Relaxed point defects in ScMgAuO3 (R-3m)

Each is one defect in a periodic cell, named by the atoms that it adds and removes. Nearby atoms may have rearranged, and its site needn't be the most stable one. Unless it was free, the lattice is the bulk crystal's, which may come from another functional.

One O vacancy (Au18Mg18O53Sc18, charge +2), loosely relaxed in r2SCAN:
107
Lattice="-4.8691 -8.4335 0 4.8691 -8.4335 0 1.623 -4.6853 17.2591" pbc="T T T"
Sc -0.009 -11.246 0.014
Sc 1.62 -8.425 0.021
Sc 0.005 -5.62 0.007
Sc 3.24 -5.62 0.006
Sc -1.617 -2.815 0.017
Sc 1.622 -2.818 0.003
O 0.043 -13.121 1.002
O -1.607 -10.266 1.001
O 1.622 -10.309 1.023
O -0.028 -7.536 1.003
O 3.272 -7.536 1.004
O -1.669 -4.688 1.003
O 1.623 -4.685 1.04
O -0.018 -1.832 1.003
Mg 0 -13.11 2.981
Mg -1.624 -10.3 2.981
Mg 1.622 -10.303 3.012
Mg -0.004 -7.498 2.984
Mg 3.247 -7.497 2.986
Mg -1.627 -4.676 2.983
Mg 1.622 -4.684 3.026
Mg -0.001 -1.866 2.984
O -0.017 -16.875 3.527
O -1.613 -14.059 3.49
O 1.621 -14.022 3.521
O -3.247 -11.233 3.49
O -0.007 -11.241 3.504
O 3.251 -11.24 3.506
O -1.612 -8.44 3.519
O 1.621 -8.424 3.503
O -0.013 -5.626 3.484
Mg -3.249 -7.483 3.845
Au -0.11 -16.941 5.621
Au -1.614 -14.061 5.564
Au 1.619 -13.902 5.613
Au -3.243 -11.243 5.565
Au 0.002 -11.241 5.583
Au 3.249 -11.238 5.585
Au -1.513 -8.514 5.611
Au 1.625 -8.427 5.582
Au -0.001 -5.627 5.557
O -0.019 -16.883 7.647
O -1.616 -14.059 7.609
O 1.615 -14.028 7.636
O -3.243 -11.239 7.609
O 0.009 -11.241 7.63
O 3.235 -11.234 7.632
O -1.609 -8.457 7.635
O 1.628 -8.447 7.63
O 0.001 -5.624 7.599
Sc -0.007 -14.989 8.642
Sc -1.624 -12.183 8.621
Sc -3.247 -9.38 8.647
Sc -1.618 -6.557 8.615
Sc 1.626 -6.558 8.613
Sc 0.003 -3.748 8.61
Sc 1.622 -12.175 8.669
Sc 0.005 -9.374 8.662
Sc 3.243 -9.372 8.68
O 1.628 -15.926 9.611
O -0.013 -13.118 9.649
O 3.261 -13.123 9.62
O -1.627 -10.319 9.648
O 4.877 -10.322 9.648
O 0.002 -7.483 9.619
O 3.241 -7.481 9.648
O 1.623 -4.684 9.626
O 1.62 -10.306 9.669
Au 1.607 -15.94 11.649
Au -0.016 -13.113 11.695
Au 3.252 -13.105 11.656
Au -1.626 -10.32 11.694
Au 1.618 -10.31 11.714
Au 4.875 -10.317 11.694
Au 0.013 -7.5 11.656
Au 3.241 -7.483 11.696
Au 1.63 -4.68 11.677
O 1.607 -15.944 13.713
O 3.247 -13.106 13.719
O 0.015 -7.509 13.72
O 0 -13.122 13.778
O -1.622 -10.312 13.777
O 1.617 -10.316 13.787
O 4.876 -10.317 13.772
O 3.246 -7.492 13.772
O 1.625 -4.688 13.765
Mg -0.004 -16.874 14.249
Mg 3.246 -16.852 14.159
Mg 1.64 -14.071 14.156
Mg 4.856 -14.068 14.159
Mg 1.628 -19.686 14.254
Mg -1.624 -14.054 14.252
Mg -0.005 -11.252 14.26
Mg 3.248 -11.248 14.256
Mg 1.626 -8.438 14.255
O 0.001 -16.867 16.234
O 3.245 -16.821 16.156
O 1.665 -14.08 16.153
O 4.83 -14.077 16.157
O 3.247 -11.247 16.239
O 1.62 -8.432 16.238
O 1.688 -19.716 16.272
O -1.624 -13.981 16.269
O -0.068 -11.283 16.277
Sc 3.244 -18.563 17.079
Sc 0.156 -13.211 17.075
Sc 6.34 -13.207 17.08

One O vacancy (Au18Mg18O53Sc18, charge +1, atomic moments summing to 0.4 μB), loosely relaxed in r2SCAN:
107
Lattice="-4.8691 -8.4335 0 4.8691 -8.4335 0 1.623 -4.6853 17.2591" pbc="T T T"
Sc -0.006 -11.245 0.003
Sc 1.62 -8.426 0.008
Sc 0.002 -5.62 0.004
Sc 3.243 -5.618 0.004
Sc -1.619 -2.814 0.005
Sc 1.624 -2.813 0.003
O 0.014 -13.11 1.021
O -1.611 -10.298 1.022
O 1.623 -10.307 1.025
O -0.001 -7.516 1.021
O 3.245 -7.518 1.02
O -1.638 -4.677 1.023
O 1.622 -4.685 1.041
O -0.015 -1.865 1.021
Mg -0.004 -13.108 2.991
Mg -1.621 -10.305 2.991
Mg 1.623 -10.304 3.004
Mg 0.004 -7.494 2.993
Mg 3.241 -7.494 2.992
Mg -1.621 -4.674 2.993
Mg 1.622 -4.681 3.018
Mg -0.003 -1.871 2.992
Mg -3.247 -7.487 3.279
O -0.022 -16.874 3.521
O -1.619 -14.055 3.503
O 1.622 -14.021 3.52
O -3.247 -11.235 3.504
O -0.002 -11.24 3.512
O 3.248 -11.239 3.513
O -1.604 -8.441 3.518
O 1.622 -8.429 3.511
O -0.006 -5.622 3.501
Au -0.026 -16.881 5.598
Au -1.62 -14.059 5.575
Au 1.622 -14.014 5.595
Au -3.245 -11.24 5.576
Au 0 -11.243 5.582
Au 3.248 -11.243 5.583
Au -1.594 -8.45 5.594
Au 1.624 -8.433 5.581
Au 0 -5.624 5.571
O -0.004 -16.872 7.639
O -1.62 -14.059 7.62
O 1.619 -14.051 7.634
O -3.245 -11.242 7.621
O 0.003 -11.245 7.628
O 3.242 -11.241 7.629
O -1.623 -8.441 7.633
O 1.626 -8.44 7.627
O 0 -5.625 7.616
Sc 1.622 -17.807 8.643
Sc -0.002 -14.993 8.638
Sc -1.624 -12.183 8.624
Sc 1.623 -12.18 8.644
Sc 0.002 -9.372 8.637
Sc 3.245 -9.372 8.647
Sc -1.621 -6.559 8.625
Sc 1.624 -6.56 8.624
Sc 0.001 -3.749 8.62
O 1.626 -15.928 9.63
O -0.005 -13.117 9.64
O 3.252 -13.119 9.629
O -1.622 -10.313 9.64
O 1.621 -10.307 9.647
O 4.871 -10.315 9.641
O 0.002 -7.493 9.628
O 3.243 -7.492 9.641
O 1.623 -4.685 9.631
Au 1.616 -15.935 11.671
Au -0.008 -13.114 11.686
Au 3.249 -13.112 11.669
Au -1.624 -10.316 11.686
Au 1.616 -10.31 11.692
Au 4.873 -10.313 11.687
Au 0.005 -7.499 11.669
Au 3.244 -7.489 11.687
Au 1.629 -4.68 11.679
O 1.616 -15.938 13.735
O 3.246 -13.116 13.735
O 0.005 -7.504 13.735
O -0.003 -13.121 13.759
O -1.624 -10.314 13.759
O 1.616 -10.315 13.763
O 4.875 -10.316 13.758
O 3.245 -7.493 13.758
O 1.626 -4.687 13.754
Mg 3.245 -16.865 14.21
Mg 1.628 -14.063 14.208
Mg 4.865 -14.062 14.209
Mg 1.627 -19.685 14.266
Mg -0.004 -16.873 14.251
Mg -1.623 -14.056 14.264
Mg -0.006 -11.252 14.268
Mg 3.246 -11.247 14.254
Mg 1.625 -8.439 14.253
O -0.001 -16.868 16.225
O 3.244 -16.863 16.194
O 1.625 -14.062 16.19
O 4.867 -14.06 16.193
O 3.246 -11.243 16.227
O 1.624 -8.434 16.227
O 1.664 -19.702 16.258
O -1.623 -14.007 16.256
O -0.042 -11.269 16.259
Sc 3.247 -18.643 17.18
Sc 0.088 -13.169 17.177
Sc 6.409 -13.167 17.179

One Mg vacancy (Au18Mg17O54Sc18, charge -2), loosely relaxed in r2SCAN:
107
Lattice="-4.8691 -8.4335 0 4.8691 -8.4335 0 1.623 -4.6853 17.2591" pbc="T T T"
Sc -1.617 -14.057 -0.001
Sc -3.246 -11.234 -0.001
Sc 0.002 -11.241 0.018
Sc 3.245 -11.242 0.018
Sc -4.838 -8.414 0.047
Sc -1.653 -8.413 0.049
Sc 1.623 -8.433 0.017
Sc -0.006 -5.624 -0.001
Sc -3.245 -5.657 0.05
O -3.246 -7.497 0.897
O -0.012 -13.119 1.031
O -1.63 -10.316 1.032
O 1.623 -10.306 1.049
O 0.005 -7.483 1.03
O 3.24 -7.484 1.029
O -1.61 -4.686 1.031
O 1.623 -4.683 1.02
O 0.007 -1.883 1.031
Mg 0.017 -13.157 3.004
Mg -1.648 -10.27 3.005
Mg 1.624 -10.305 3.023
Mg -0.042 -7.483 3.002
Mg 3.284 -7.482 3
Mg -1.636 -4.721 3.003
Mg 1.624 -4.676 2.979
Mg 0.027 -1.835 3.003
O -1.642 -14.039 3.519
O -3.246 -11.258 3.522
O -0.021 -11.256 3.495
O 3.268 -11.254 3.493
O 1.621 -8.405 3.489
O 0.021 -5.606 3.518
O -0.118 -16.926 3.605
O 1.626 -13.927 3.604
O -1.511 -8.492 3.605
Au 3.259 -11.255 5.549
Au 1.622 -8.422 5.546
Au -0.007 -16.869 5.584
Au -1.626 -14.053 5.575
Au 1.628 -14.044 5.582
Au -0.01 -11.253 5.552
Au -3.245 -11.244 5.578
Au -1.615 -8.436 5.583
Au 0.004 -5.62 5.575
O -1.622 -14.055 7.637
O 3.25 -11.25 7.617
O -3.245 -11.242 7.639
O -0.005 -11.249 7.619
O 1.621 -8.427 7.615
O -0.002 -5.623 7.637
O 0.016 -16.858 7.658
O 1.624 -14.073 7.657
O -1.638 -8.425 7.658
Sc 1.624 -17.796 8.621
Sc 0.005 -14.994 8.617
Sc 3.241 -14.995 8.619
Sc -1.622 -12.18 8.614
Sc 1.623 -12.186 8.588
Sc -0.005 -9.367 8.586
Sc 3.25 -9.367 8.581
Sc 1.623 -6.56 8.611
Sc -0.001 -3.747 8.612
O 0.001 -13.109 9.628
O 3.247 -13.108 9.629
O -1.614 -10.31 9.629
O 1.624 -10.305 9.606
O 4.859 -10.31 9.625
O 0.009 -7.5 9.628
O 3.238 -7.501 9.623
O 1.623 -4.684 9.629
O 1.623 -15.928 9.652
Au 1.62 -10.301 11.648
Au 1.623 -15.927 11.686
Au 0.001 -13.114 11.668
Au 3.244 -13.114 11.67
Au -1.621 -10.302 11.669
Au 4.862 -10.304 11.664
Au -0.002 -7.496 11.669
Au 3.243 -7.5 11.662
Au 1.62 -4.685 11.669
O 1.627 -15.933 13.742
O 0.004 -13.123 13.727
O 3.246 -13.125 13.73
O -1.622 -10.309 13.728
O 1.627 -10.309 13.71
O 4.866 -10.309 13.722
O -0.003 -7.5 13.729
O 3.247 -7.504 13.72
O 1.621 -4.69 13.728
Mg 1.62 -19.68 14.263
Mg 0.001 -16.87 14.267
Mg 3.247 -16.872 14.289
Mg -1.622 -14.063 14.261
Mg 1.624 -14.06 14.287
Mg 4.868 -14.062 14.283
Mg 0.005 -11.246 14.26
Mg 3.245 -11.249 14.262
Mg 1.622 -8.437 14.262
O 1.597 -19.661 16.195
O 0.002 -16.865 16.206
O 3.247 -16.855 16.224
O -1.623 -14.084 16.193
O 1.634 -14.06 16.222
O 4.859 -14.061 16.22
O 0.026 -11.227 16.193
O 3.246 -11.244 16.203
O 1.622 -8.432 16.203

One Mg vacancy (Au18Mg17O54Sc18, charge -1, atomic moments summing to 0.9 μB), relaxed in r2SCAN:
107
Lattice="-4.8691 -8.4335 0 4.8691 -8.4335 0 1.623 -4.6853 17.2591" pbc="T T T"
Sc 0.002 -11.242 0.001
Sc 3.245 -11.242 0.001
Sc -4.835 -8.413 0.035
Sc -1.657 -8.413 0.036
Sc 1.624 -8.433 0.007
Sc -3.246 -5.66 0.036
O -3.246 -7.496 0.902
O -0.012 -13.118 1.029
O -1.629 -10.318 1.03
O 1.623 -10.308 1.048
O 0.003 -7.485 1.03
O 3.243 -7.485 1.03
O -1.611 -4.685 1.028
O 1.623 -4.685 1.027
O 0.007 -1.885 1.029
Mg 0.012 -13.146 2.984
Mg -1.654 -10.272 2.985
Mg 1.623 -10.297 3.008
Mg -0.047 -7.486 2.988
Mg 3.289 -7.484 2.988
Mg -1.635 -4.711 2.982
Mg 1.622 -4.685 2.972
Mg 0.032 -1.837 2.983
O -1.635 -14.041 3.538
O -3.247 -11.264 3.54
O -0.023 -11.246 3.518
O 3.27 -11.245 3.517
O 1.622 -8.399 3.507
O 0.01 -5.609 3.538
O -0.113 -16.931 3.624
O 1.624 -13.894 3.629
O -1.514 -8.499 3.625
Au 0.019 -16.884 5.59
Au -1.602 -14.065 5.581
Au 1.625 -14.006 5.597
Au -3.243 -11.259 5.583
Au -0.014 -11.247 5.561
Au 3.269 -11.25 5.559
Au -1.639 -8.452 5.593
Au 1.625 -8.421 5.554
Au -0.02 -5.633 5.58
O -1.617 -14.058 7.628
O -3.246 -11.243 7.631
O -0.004 -11.246 7.612
O 3.249 -11.248 7.61
O 1.621 -8.43 7.61
O -0.009 -5.626 7.626
O 0.02 -16.859 7.653
O 1.623 -14.066 7.657
O -1.643 -8.426 7.656
Sc 1.623 -17.8 8.644
Sc 0.005 -14.993 8.637
Sc 3.241 -14.994 8.64
Sc -1.622 -12.182 8.626
Sc 1.623 -12.183 8.616
Sc -0.003 -9.367 8.607
Sc 3.249 -9.367 8.601
Sc 1.622 -6.563 8.618
Sc -0.001 -3.749 8.624
O 1.622 -15.927 9.649
O -0.001 -13.106 9.627
O 3.248 -13.105 9.627
O -1.613 -10.313 9.626
O 1.624 -10.302 9.607
O 4.857 -10.313 9.621
O 0.009 -7.498 9.624
O 3.237 -7.5 9.618
O 1.623 -4.686 9.618
Au 1.624 -15.924 11.688
Au 0.001 -13.11 11.671
Au 3.246 -13.109 11.672
Au -1.619 -10.301 11.67
Au 1.622 -10.296 11.653
Au 4.865 -10.302 11.665
Au 0.001 -7.491 11.669
Au 3.244 -7.496 11.662
Au 1.622 -4.681 11.665
O 1.626 -15.934 13.738
O 0.004 -13.125 13.724
O 3.246 -13.126 13.726
O -1.622 -10.311 13.724
O 1.627 -10.311 13.708
O 4.866 -10.311 13.716
O -0.002 -7.502 13.723
O 3.247 -7.505 13.714
O 1.621 -4.692 13.72
Mg 1.62 -19.683 14.258
Mg 0 -16.873 14.263
Mg 3.247 -16.873 14.281
Mg -1.622 -14.065 14.257
Mg 1.624 -14.061 14.283
Mg 4.869 -14.063 14.278
Mg 3.246 -11.251 14.26
Mg 0.005 -11.248 14.258
Mg 1.623 -8.439 14.259
O 1.596 -19.662 16.192
O 0.001 -16.867 16.203
O 3.247 -16.856 16.219
O -1.623 -14.087 16.191
O 1.634 -14.06 16.221
O 4.859 -14.061 16.217
O 0.028 -11.228 16.193
O 3.246 -11.246 16.202
O 1.623 -8.433 16.2
Sc 0.004 -18.743 17.249
Sc -1.623 -15.925 17.248
Sc 1.621 -10.309 17.249

One Sc vacancy (Au18Mg18O54Sc17, charge -3), loosely relaxed in r2SCAN:
107
Lattice="-4.8691 -8.4335 0 4.8691 -8.4335 0 1.623 -4.6853 17.2591" pbc="T T T"
Sc 0.003 -11.243 0.001
Sc 3.247 -5.624 0.002
Sc 1.623 -2.811 0.003
O 0.005 -13.12 1.029
O -1.62 -10.304 1.029
O 1.628 -10.306 1.039
O -3.246 -7.498 1.033
O 0.003 -7.499 1.035
O 3.247 -7.502 1.037
O -1.622 -4.684 1.035
O 1.621 -4.688 1.031
O -0.004 -1.873 1.038
Mg 0 -13.114 3.006
Mg -1.622 -10.301 3.004
Mg 1.625 -10.303 3.018
Mg -3.25 -7.493 3.008
Mg 0.004 -7.493 3.01
Mg 3.247 -7.493 3.016
Mg -1.622 -4.677 3.01
Mg 1.624 -4.68 3.008
Mg -0.001 -1.87 3.017
O 0 -16.864 3.497
O 1.624 -14.052 3.477
O -1.622 -14.047 3.455
O -3.239 -11.242 3.453
O -0.006 -11.243 3.453
O 3.247 -11.241 3.5
O -1.623 -8.427 3.477
O 1.624 -8.429 3.498
O -0.001 -5.618 3.477
Au -1.615 -14.124 5.543
Au -3.297 -11.215 5.542
Au 0.055 -11.217 5.542
Au 0.001 -16.87 5.597
Au 1.635 -14.063 5.566
Au 3.249 -11.251 5.602
Au -1.62 -8.433 5.564
Au 1.624 -8.433 5.6
Au 0.001 -5.624 5.566
O -1.617 -14.299 7.518
O -3.452 -11.123 7.516
O 0.219 -11.123 7.516
O 0.007 -16.868 7.629
O 1.638 -14.066 7.588
O 3.252 -11.251 7.634
O -1.618 -8.423 7.586
O 1.626 -8.434 7.632
O -0.006 -5.632 7.588
Sc -0.037 -14.926 8.631
Sc 1.545 -12.183 8.63
Sc -3.2 -9.442 8.628
Sc -0.035 -9.442 8.629
Sc 3.252 -9.373 8.586
Sc 1.672 -6.492 8.631
Sc 0.089 -3.749 8.629
Sc 3.252 -14.994 8.67
O 1.627 -15.932 9.626
O 3.252 -13.116 9.621
O 0.008 -7.498 9.625
O 0.218 -13.243 9.741
O 1.641 -10.3 9.669
O 4.864 -10.3 9.669
O -1.617 -10.068 9.737
O 3.252 -7.512 9.672
O 1.416 -4.81 9.74
Au 1.625 -15.933 11.659
Au 0.051 -13.15 11.716
Au 3.248 -13.12 11.653
Au 1.632 -10.304 11.69
Au 4.866 -10.304 11.69
Au -1.619 -10.245 11.713
Au 0 -7.498 11.657
Au 3.25 -7.504 11.693
Au 1.574 -4.716 11.715
O 1.626 -15.934 13.759
O -0.003 -13.122 13.803
O 3.249 -13.124 13.755
O -1.621 -10.316 13.8
O 1.627 -10.312 13.778
O 4.871 -10.312 13.778
O 0.002 -7.501 13.758
O 3.25 -7.504 13.78
O 1.633 -4.688 13.802
Mg 1.626 -19.684 14.25
Mg 0.007 -16.871 14.248
Mg 3.248 -16.87 14.241
Mg 1.627 -14.061 14.239
Mg 4.871 -14.061 14.237
Mg 3.249 -11.254 14.245
Mg 0.002 -11.25 14.248
Mg 1.622 -8.437 14.246
Mg -1.62 -14.063 14.252
O 1.621 -19.678 16.227
O 0.003 -16.867 16.224
O 3.248 -16.862 16.219
O -1.623 -14.061 16.227
O 1.63 -14.058 16.218
O 4.867 -14.058 16.217
O 0.004 -11.243 16.225
O 3.248 -11.248 16.221
O 1.623 -8.432 16.221
Sc 0.002 -13.12 17.251
Sc 3.249 -13.121 17.257
Sc -1.622 -10.307 17.253
Sc 1.624 -10.308 17.257
Sc 0 -7.495 17.257
Sc 1.622 -4.687 17.254

One Au vacancy (Au17Mg18O54Sc18, charge -1), relaxed in r2SCAN:
107
Lattice="-4.8691 -8.4335 0 4.8691 -8.4335 0 1.623 -4.6853 17.2591" pbc="T T T"
Sc 0 -11.243 0.005
Sc -1.624 -8.428 -0.001
Sc 1.625 -8.428 0.001
Sc -1.617 -2.812 0
Sc 1.619 -2.812 -0.002
Sc 0.001 -16.866 0.138
O 0.001 -13.118 1.04
O -1.622 -10.307 1.042
O 1.623 -10.308 1.043
O -3.194 -7.466 1.04
O 0 -7.493 1.032
O 3.196 -7.466 1.04
O -1.619 -4.688 1.03
O 1.62 -4.688 1.029
O 0.001 -1.935 1.039
Mg -0.001 -13.123 3.004
Mg -1.633 -10.3 3.007
Mg 1.633 -10.3 3.008
Mg -3.275 -7.508 3.031
Mg 0 -7.492 2.991
Mg 3.273 -7.507 3.03
Mg -1.62 -4.684 2.988
Mg 1.621 -4.684 2.987
Mg 0.001 -1.84 3.027
O -0.001 -16.864 3.329
O -1.631 -14.046 3.524
O 1.63 -14.046 3.524
O -3.248 -11.254 3.524
O 3.248 -11.253 3.524
O -0.001 -11.241 3.52
O -1.615 -8.426 3.527
O 1.615 -8.426 3.527
O 0 -5.62 3.513
Au -1.619 -14.055 5.581
Au 1.622 -14.052 5.579
Au -3.246 -11.251 5.58
Au 0.001 -11.246 5.585
Au 3.258 -11.249 5.579
Au -1.622 -8.431 5.579
Au 1.633 -8.431 5.578
Au 0.004 -5.621 5.575
O -1.626 -14.048 7.622
O 1.631 -14.047 7.619
O -3.239 -11.257 7.622
O 3.248 -11.258 7.62
O 0.002 -11.247 7.632
O -1.612 -8.432 7.616
O 1.619 -8.429 7.616
O 0.005 -5.624 7.621
O 0.004 -16.866 7.679
Sc 1.585 -17.781 8.566
Sc 0.004 -15.04 8.567
Sc -1.616 -12.18 8.648
Sc 1.624 -12.18 8.644
Sc 0.004 -9.372 8.635
Sc 3.293 -9.347 8.562
Sc -1.622 -6.559 8.615
Sc 1.631 -6.56 8.622
Sc 0.005 -3.746 8.617
O 1.651 -15.916 9.628
O 0.005 -13.125 9.632
O 3.255 -13.122 9.632
O -1.624 -10.3 9.629
O 1.633 -10.301 9.622
O 4.873 -10.333 9.632
O 0.003 -7.491 9.63
O 3.229 -7.485 9.633
O 1.621 -4.688 9.635
Au 1.632 -15.925 11.666
Au -0.002 -13.126 11.673
Au 3.254 -13.123 11.677
Au -1.63 -10.304 11.671
Au 1.626 -10.301 11.66
Au 4.876 -10.316 11.673
Au -0.003 -7.487 11.675
Au 3.242 -7.485 11.673
Au 1.623 -4.684 11.679
O 1.625 -15.932 13.73
O -0.004 -13.128 13.741
O 3.254 -13.127 13.743
O -1.63 -10.313 13.74
O 1.625 -10.311 13.724
O 4.879 -10.313 13.74
O 0 -7.493 13.741
O 3.25 -7.493 13.74
O 1.625 -4.689 13.742
Mg 0.001 -11.248 14.246
Mg 3.248 -11.248 14.248
Mg 1.625 -8.437 14.248
Mg 1.624 -19.69 14.29
Mg 0.004 -16.87 14.255
Mg 3.245 -16.87 14.258
Mg -1.627 -14.058 14.29
Mg 1.624 -14.061 14.258
Mg 4.877 -14.057 14.292
O 1.624 -19.698 16.246
O 0.005 -16.864 16.211
O 3.243 -16.863 16.213
O 1.624 -14.059 16.213
O -1.639 -14.046 16.246
O 4.886 -14.046 16.248
O 0.007 -11.241 16.2
O 3.241 -11.241 16.201
O 1.624 -8.44 16.2
Sc 1.624 -10.308 17.246
Sc -1.619 -10.311 17.257
Sc 4.866 -10.311 17.257

One interstitial O atom (Au18Mg18O55Sc18, charge -2), loosely relaxed in r2SCAN:
109
Lattice="-4.8691 -8.4335 0 4.8691 -8.4335 0 1.623 -4.6853 17.2591" pbc="T T T"
Sc 0.016 -11.231 0.012
Sc 3.248 -5.636 0.01
Sc 1.609 -2.797 0.01
Sc -1.621 -8.327 0.26
Sc -3.155 -5.672 0.257
Sc -0.086 -5.67 0.256
O 1.644 -10.296 0.987
O -3.535 -7.666 1.016
O 0.29 -7.665 1.018
O 3.247 -7.518 0.982
O -1.622 -4.348 1.019
O -0.018 -1.861 0.986
O 0.011 -13.123 1.102
O -1.623 -10.294 1.104
O 1.615 -4.689 1.104
O -1.622 -6.558 1.751
Mg 1.641 -10.292 2.933
Mg 3.248 -7.512 2.929
Mg -3.127 -7.423 2.916
Mg -0.116 -7.423 2.918
Mg -1.621 -4.817 2.917
Mg -0.016 -1.859 2.932
Mg -0.016 -13.105 3.039
Mg -1.622 -10.32 3.041
Mg 1.641 -4.671 3.041
O 0.039 -16.839 3.517
O -1.622 -14.077 3.542
O 3.247 -11.288 3.516
O -3.266 -11.228 3.546
O 0.021 -11.228 3.545
O 1.586 -8.406 3.517
O 1.564 -14.016 3.644
O -1.622 -8.497 3.645
O 0.062 -5.583 3.645
Au 0.015 -16.862 5.561
Au -1.618 -14.081 5.592
Au 3.252 -11.262 5.558
Au -3.26 -11.23 5.596
Au 0.023 -11.232 5.595
Au 1.616 -8.424 5.558
Au 1.606 -14.042 5.66
Au -1.618 -8.457 5.661
Au 0.031 -5.606 5.659
O 0.008 -16.866 7.629
O -1.622 -14.061 7.646
O 3.247 -11.253 7.624
O -3.246 -11.244 7.649
O 0 -11.246 7.646
O 1.618 -8.433 7.625
O 1.641 -14.07 7.701
O -1.625 -8.417 7.702
O -0.019 -5.637 7.703
Sc 1.619 -17.805 8.638
Sc -0.002 -15 8.634
Sc -1.622 -12.183 8.633
Sc 1.625 -12.178 8.626
Sc 4.867 -12.177 8.627
Sc 0.005 -9.373 8.629
Sc 3.247 -9.373 8.594
Sc 1.628 -6.568 8.628
Sc 3.245 -14.996 8.716
O -0.003 -13.116 9.633
O -1.621 -10.314 9.636
O 1.634 -10.303 9.626
O 4.858 -10.303 9.63
O 3.246 -7.51 9.629
O 1.627 -4.685 9.629
O 1.601 -15.943 9.663
O 3.246 -13.091 9.654
O 0.024 -7.512 9.656
Au 1.609 -15.942 11.703
Au -0.004 -13.109 11.679
Au 3.221 -13.096 11.69
Au -1.613 -10.321 11.682
Au 1.614 -10.317 11.674
Au 4.862 -10.302 11.676
Au 0.012 -7.537 11.693
Au 3.251 -7.508 11.675
Au 1.641 -4.678 11.67
O 1.619 -15.939 13.746
O 0 -13.103 13.724
O 3.218 -13.107 13.735
O -1.604 -10.325 13.728
O 1.605 -10.324 13.722
O 4.869 -10.308 13.726
O 0 -7.539 13.737
O 3.252 -7.506 13.724
O 1.649 -4.676 13.718
Mg 4.869 -14.065 14.15
Mg 1.632 -19.666 14.295
Mg -0.002 -16.875 14.316
Mg 3.233 -16.896 14.307
Mg -1.601 -14.063 14.293
Mg 1.598 -14.061 14.303
Mg 3.236 -11.228 14.301
Mg 1.639 -8.461 14.302
Mg 0.001 -11.252 14.366
O 4.87 -14.056 16.061
O 1.624 -19.629 16.214
O 0.001 -16.865 16.246
O 3.205 -16.895 16.225
O -1.583 -14.08 16.212
O 1.581 -14.076 16.22
O 3.245 -11.194 16.219
O 1.667 -8.46 16.22
O 0.003 -11.244 16.299
Sc 3.276 -13.135 17.13
Sc 0.002 -7.46 17.129
Sc 1.596 -4.701 17.127

One interstitial Mg atom (Au18Mg19O54Sc18, charge +2), loosely relaxed in r2SCAN:
109
Lattice="-4.8691 -8.4335 0 4.8691 -8.4335 0 1.623 -4.6853 17.2591" pbc="T T T"
Sc -1.626 -8.433 -0.001
Sc -3.247 -5.626 0
O -0.008 -13.12 1.031
O -1.628 -10.315 1.03
O 1.625 -10.307 1.028
O 0.003 -7.494 1.034
O 3.244 -7.493 1.031
O -1.617 -4.684 1.033
O 0.003 -1.881 1.029
O -3.247 -7.496 1.068
O 1.624 -4.686 1.062
Mg -0.022 -13.112 2.958
Mg -1.634 -10.328 2.956
Mg 1.623 -10.3 2.962
Mg -3.247 -7.492 3.017
Mg 0.007 -7.483 2.962
Mg 3.237 -7.482 2.959
Mg -1.606 -4.677 2.959
Mg 1.62 -4.691 3.012
Mg 0.008 -1.893 2.955
O -0.029 -16.889 3.522
O 1.62 -14.013 3.522
O -0.002 -11.241 3.522
O 3.246 -11.24 3.524
O -1.597 -8.457 3.523
O 1.622 -8.425 3.525
O -1.62 -14.059 3.572
O -3.248 -11.247 3.571
O -0.009 -5.626 3.572
Au -0.222 -17.021 5.556
Au -1.589 -14.086 5.62
Au 1.621 -13.753 5.556
Au -3.25 -11.214 5.618
Au -0.001 -11.245 5.561
Au 3.252 -11.246 5.563
Au -1.393 -8.594 5.555
Au 1.625 -8.41 5.565
Au -0.037 -5.652 5.621
Mg 1.628 -15.911 6.759
O 0.009 -11.239 7.599
O 3.241 -11.239 7.599
O 1.624 -8.435 7.601
O 0.091 -16.817 7.664
O -1.551 -14.097 7.671
O 1.625 -14.14 7.669
O -3.244 -11.163 7.668
O -1.708 -8.386 7.664
O -0.07 -5.663 7.672
Sc -1.625 -12.181 8.572
Sc 1.625 -12.164 8.615
Sc 0.01 -9.373 8.607
Sc 3.24 -9.372 8.604
Sc 1.625 -6.555 8.578
Sc 0.006 -3.747 8.573
Sc 1.626 -17.887 8.945
Sc -0.074 -14.943 8.953
Sc 3.324 -14.943 8.955
O 1.627 -10.298 9.594
O 1.625 -4.681 9.577
O 1.625 -15.926 9.698
O 0.001 -13.034 9.656
O 3.249 -13.035 9.657
O -1.553 -10.344 9.653
O 4.804 -10.343 9.652
O 0.068 -7.534 9.654
O 3.183 -7.535 9.653
Au 1.623 -4.684 11.641
Au 1.622 -15.931 11.743
Au 0 -13.082 11.706
Au 3.246 -13.082 11.707
Au -1.594 -10.326 11.705
Au 1.624 -10.297 11.659
Au 4.845 -10.324 11.704
Au 0.027 -7.516 11.704
Au 3.221 -7.51 11.702
O 0.003 -13.118 13.745
O 3.246 -13.12 13.746
O -1.619 -10.314 13.745
O 1.624 -10.31 13.714
O 4.872 -10.314 13.744
O 0.001 -7.502 13.744
O 3.249 -7.498 13.742
O 1.626 -4.689 13.696
O 1.625 -15.934 13.773
Mg 1.627 -19.691 14.271
Mg -0.004 -16.875 14.281
Mg 3.252 -16.876 14.286
Mg -1.626 -14.054 14.268
Mg 1.624 -14.055 14.285
Mg 4.878 -14.056 14.262
Mg 0.007 -11.245 14.284
Mg 3.242 -11.244 14.275
Mg 1.626 -8.442 14.273
O 1.628 -19.684 16.222
O -0.005 -16.872 16.223
O 3.247 -16.872 16.228
O 1.62 -14.053 16.228
O 4.875 -14.052 16.213
O -1.625 -14.048 16.219
O -0.002 -11.245 16.229
O 3.243 -11.239 16.219
O 1.627 -8.44 16.217
Sc 1.622 -15.931 17.246
Sc 3.248 -13.118 17.243
Sc 4.866 -10.308 17.249
Sc 0.002 -7.496 17.242
Sc 3.245 -7.501 17.246
Sc -3.245 -13.119 17.255
Sc 1.627 -10.306 17.256
